Relaxed surfaces of Sb3Sn (R-3m)

Miller indices refer to the conventional cell with roughly a = 4.3 Å, c = 45.2 Å. A slab's termination, or an adsorbate's site, needn't be the most stable one. Unless it was free, the lattice is the bulk crystal's, which may come from another functional.

A (0001) slab (6 Sb and 2 Sn atoms), relaxed in RPBE with the first 4 atoms held:
8
Lattice="4.2804 0 0 -2.1402 3.707 0 0 0 27.5187" pbc="T T F"
Sb 0 2.471 10.974
Sb 0 0 12.607
Sn 2.14 1.236 14.885
Sb 0 2.471 16.441
Sb 0 0 7.02
Sn 2.14 1.236 8.545
Sb 0 0 19.001
Sb 2.14 1.236 20.592

A (0001) slab (6 Sb and 2 Sn atoms), relaxed in RPBE with the first 4 atoms held:
8
Lattice="4.2804 0 0 -2.1402 3.707 0 0 0 27.5187" pbc="T T F"
Sb 0 0 5.77
Sn 2.14 1.236 7.295
Sb 0 2.471 9.724
Sb 0 0 11.357
Sn 2.14 1.236 13.786
Sb 0 2.471 15.325
Sb 0 0 17.881
Sb 2.14 1.236 19.472

A (0001) slab with H added as an adsorbate (1 H, 18 Sb and 6 Sn atoms), relaxed in RPBE with the first 12 atoms held:
25
Lattice="0 7.4139 0 -6.4207 3.707 0 0 0 27.5187" pbc="T T F"
Sb -2.14 1.236 5.677
Sb -4.28 4.943 5.677
Sb 0 4.943 5.677
Sb 0 0 7.267
Sb -2.14 3.707 7.267
Sb -4.28 7.414 7.267
Sb -4.28 2.471 9.828
Sb 0 2.471 9.828
Sb -2.14 6.178 9.828
Sn -2.14 1.236 11.384
Sn -4.28 4.943 11.384
Sn 0 4.943 11.384
Sb 0 0 13.744
Sb -2.14 3.707 13.811
Sb -4.28 7.414 13.811
Sb 0 2.444 15.401
Sb -4.304 2.485 15.401
Sb -2.116 6.192 15.401
Sn -2.364 1.365 17.861
Sn 0 4.684 17.861
Sn -4.056 5.072 17.861
Sb 0 0 18.896
Sb -2.14 3.707 19.537
Sb -4.28 7.414 19.537
H 0 0 20.622

A (0001) slab with H added as an adsorbate (1 H, 18 Sb and 6 Sn atoms), relaxed in RPBE with the first 12 atoms held:
25
Lattice="0 7.4139 0 -6.4207 3.707 0 0 0 27.5187" pbc="T T F"
Sb -2.14 1.236 5.677
Sb -4.28 4.943 5.677
Sb 0 4.943 5.677
Sb 0 0 7.267
Sb -2.14 3.707 7.267
Sb -4.28 7.414 7.267
Sb -4.28 2.471 9.828
Sb 0 2.471 9.828
Sb -2.14 6.178 9.828
Sn -2.14 1.236 11.384
Sn -4.28 4.943 11.384
Sn 0 4.943 11.384
Sb -0.001 0.001 13.822
Sb -2.14 3.705 13.822
Sb -4.279 7.415 13.822
Sb -4.327 2.498 15.429
Sb -2.14 6.124 15.429
Sb -6.374 6.205 15.429
H -2.14 1.236 16.869
Sn -4.28 4.943 17.919
Sn 0 4.943 17.919
Sn -2.14 1.236 18.652
Sb -6.231 3.597 19.608
Sb -2.14 3.926 19.608
Sb -4.471 7.304 19.608

A (0001) slab (18 Sb and 6 Sn atoms), relaxed in RPBE with the first 12 atoms held:
24
Lattice="0 7.4139 0 -6.4207 3.707 0 0 0 27.5187" pbc="T T F"
Sb -2.14 1.236 5.677
Sb -4.28 4.943 5.677
Sb 0 4.943 5.677
Sb 0 0 7.267
Sb -2.14 3.707 7.267
Sb -4.28 7.414 7.267
Sb -4.28 2.471 9.828
Sb 0 2.471 9.828
Sb -2.14 6.178 9.828
Sn -2.14 1.236 11.384
Sn -4.28 4.943 11.384
Sn 0 4.943 11.384
Sb 0 0 13.817
Sb -2.14 3.707 13.817
Sb -4.28 7.414 13.817
Sb -4.28 2.471 15.435
Sb 0 2.472 15.435
Sb -2.141 6.178 15.435
Sn -2.142 1.236 17.863
Sn -4.279 4.943 17.863
Sn 0 4.941 17.863
Sb 0 0 19.377
Sb -2.14 3.707 19.382
Sb -4.28 7.414 19.382

A (0001) slab with CO added as an adsorbate (1 C, 1 O, 18 Sb and 6 Sn atoms), relaxed in RPBE with the first 12 atoms held:
26
Lattice="0 7.4139 0 -6.4207 3.707 0 0 0 27.5187" pbc="T T F"
Sb 0 0 5.77
Sb -2.14 3.707 5.77
Sb -4.28 7.414 5.77
Sn -2.14 1.236 7.295
Sn -4.28 4.943 7.295
Sn 0 4.943 7.295
Sb -4.28 2.471 9.724
Sb 0 2.471 9.724
Sb -2.14 6.178 9.724
Sb 0 0 11.357
Sb -2.14 3.707 11.357
Sb -4.28 7.414 11.357
Sn -2.14 1.238 13.784
Sn -4.28 4.945 13.784
Sn 0.001 4.945 13.784
Sb -4.28 2.474 15.333
Sb 0 2.474 15.334
Sb -2.14 6.181 15.334
Sb -6.42 3.71 17.828
Sb -2.139 3.71 17.828
Sb -4.279 7.417 17.827
Sb -2.139 1.238 19.422
Sb -4.28 4.946 19.422
Sb -6.419 8.652 19.422
C -4.273 4.946 24.181
O -4.373 5.956 24.7
